Relaxed crystal structures

FeAuF5 (C2/c), relaxed in r2SCAN+rVV10:
{"group": "C2/c", "cell": {"a": 12.786, "b": 4.902, "c": 7.289, "beta": 119.68}, "sites": [["Fe", "4a", 0, 0, 0], ["Au", "4c", 0.25, 0.25, 0], ["F", "4e", 0, 0.1419, 0.25], ["F", "8f", 0.0858, 0.3141, 0.9871], ["F", "8f", 0.1562, 0.1656, 0.6759]]}

CuFe2Au2F14 (P-1), relaxed in r2SCAN+rVV10:
{"group": "P-1", "cell": {"a": 7.366, "b": 7.201, "c": 6.878, "alpha": 102.05, "beta": 98.98, "gamma": 121.39}, "sites": [["Cu", "1a", 0, 0, 0], ["Fe", "1d", 0.5, 0, 0], ["Fe", "1e", 0.5, 0.5, 0], ["Au", "2i", 0.7512, 0.483, 0.4943], ["F", "2i", 0.5665, 0.2732, 0.9405], ["F", "2i", 0.1905, 0.2685, 0.934], ["F", "2i", 0.2282, 0.9462, 1.0305], ["F", "2i", 0.553, 0.5149, 0.294], ["F", "2i", 0.638, 0.1705, 0.3073], ["F", "2i", 0.8674, 0.789, 0.6739], ["F", "2i", 0.9318, 0.4534, 0.6973]]}

FeAuF6 (R32), relaxed in r2SCAN+rVV10:
{"group": "R32", "cell": {"a": 7.374, "c": 21.564}, "sites": [["Fe", "9e", 0.4829, 0, 0.5], ["Au", "9d", 0.3058, 0, 0], ["F", "18f", 0.1081, 0.8685, 0.158], ["F", "18f", 0.2296, 0.8409, 0.9223], ["F", "18f", 0.4271, 0.2592, 0.9559]]}

Ba2MnAuTe2F3 (Cm), relaxed in r2SCAN+rVV10:
{"group": "Cm", "cell": {"a": 7.783, "b": 4.502, "c": 25.563, "beta": 90.07}, "sites": [["Ba", "2a", 0, 0, 0], ["Ba", "2a", 0.0018, 0, 0.4083], ["Ba", "2a", 0.334, 0, 0.1362], ["Ba", "2a", 0.6679, 0, 0.2716], ["Mn", "2a", 0.3403, 0, 0.6575], ["Mn", "2a", 0.7595, 0, 0.8017], ["Au", "2a", 0.2786, 0, 0.8651], ["Au", "2a", 0.6696, 0, 0.5178], ["Te", "2a", 0.3357, 0, 0.4943], ["Te", "2a", 0.426, 0, 0.7657], ["Te", "2a", 0.6574, 0, 0.9128], ["Te", "2a", 0.6729, 0, 0.6313], ["F", "2a", 0.0004, 0, 0.1012], ["F", "2a", 0.0015, 0, 0.3024], ["F", "2a", 0.3344, 0, 0.2375], ["F", "2a", 0.3349, 0, 0.0312], ["F", "2a", 0.6676, 0, 0.1655], ["F", "2a", 0.6682, 0, 0.3717]]}

Ba2MnAuTe2F3 (P-3m1), relaxed in r2SCAN+rVV10:
{"group": "P-3m1", "cell": {"a": 4.531, "c": 25.625}, "sites": [["Ba", "2c", 0, 0, 0.2028], ["Ba", "2d", "1/3", "2/3", 0.9329], ["F", "2d", "1/3", "2/3", 0.8315], ["F", "2c", 0, 0, 0.0998], ["F", "2d", "1/3", "2/3", 0.0361], ["Te", "2d", "1/3", "2/3", 0.2918], ["Au", "2d", "1/3", "2/3", 0.696], ["Te", "2d", "1/3", "2/3", 0.5704], ["Mn", "2d", "1/3", "2/3", 0.464]]}

Ba2MnAuTe2F3 (C2/m), relaxed in r2SCAN+rVV10:
{"group": "C2/m", "cell": {"a": 7.72, "b": 4.466, "c": 26.009, "beta": 96.77}, "sites": [["Ba", "4i", 0.5803, 0, 0.2031], ["Ba", "4i", 0.1935, 0, 0.0674], ["F", "4i", 0.2329, 0, 0.1693], ["F", "4i", 0.5401, 0, 0.1004], ["F", "4i", 0.8473, 0, 0.0352], ["Te", "4i", 0.9561, 0, 0.288], ["Au", "4i", 0.3562, 0, 0.3372], ["Mn", "4i", 0.9442, 0, 0.4012], ["Te", "4i", 0.2927, 0, 0.4381]]}

BaAuF6 (C2/m), relaxed in r2SCAN+rVV10:
{"group": "C2/m", "cell": {"a": 6.873, "b": 7.623, "c": 4.664, "beta": 103.18}, "sites": [["Au", "2a", 0, 0, 0], ["Ba", "2d", 0, 0.5, 0.5], ["F", "4i", 0.2971, 0, 0.9263], ["F", "8j", 0.1144, 0.174, 0.293]]}

AuF4 (P21/c), relaxed in r2SCAN+rVV10:
{"group": "P2_1/c", "cell": {"a": 5.277, "b": 4.939, "c": 5.799, "beta": 120.22}, "sites": [["Au", "2a", 0, 0, 0], ["F", "4e", 0.1371, 0.3156, 0.871], ["F", "4e", 0.3617, 0.8176, 0.117]]}

AuF4 (Fdd2), relaxed in r2SCAN+rVV10:
{"group": "Fdd2", "cell": {"a": 9.501, "b": 10.263, "c": 5.474}, "sites": [["Au", "8a", 0, 0, 0], ["F", "16b", 0.1185, 0.0739, 0.2614], ["F", "16b", 0.1201, 0.0734, 0.7612]]}

AuF4 (Fdd2), relaxed in HSE06+D3:
{"group": "Fdd2", "cell": {"a": 9.586, "b": 10.28, "c": 5.623}, "sites": [["Au", "8a", 0, 0, 0], ["F", "16b", 0.1136, 0.0793, 0.2528], ["F", "16b", 0.1129, 0.0767, 0.7673]]}

AgAuF5 (C2), relaxed in r2SCAN+rVV10:
{"group": "C2", "cell": {"a": 13.932, "b": 4.161, "c": 7.479, "beta": 114}, "sites": [["Ag", "4c", 0.3411, 0, 0.1819], ["Au", "4c", 0.3918, 0.2275, 0.6629], ["F", "4c", 0.3135, 0.5724, 0.0327], ["F", "4c", 0.3938, 0.0831, 0.9059], ["F", "4c", 0.2888, 0.5436, 0.6467], ["F", "4c", 0.4937, -0.1068, 0.6774], ["F", "4c", 0.3854, 0.3771, 0.408]]}
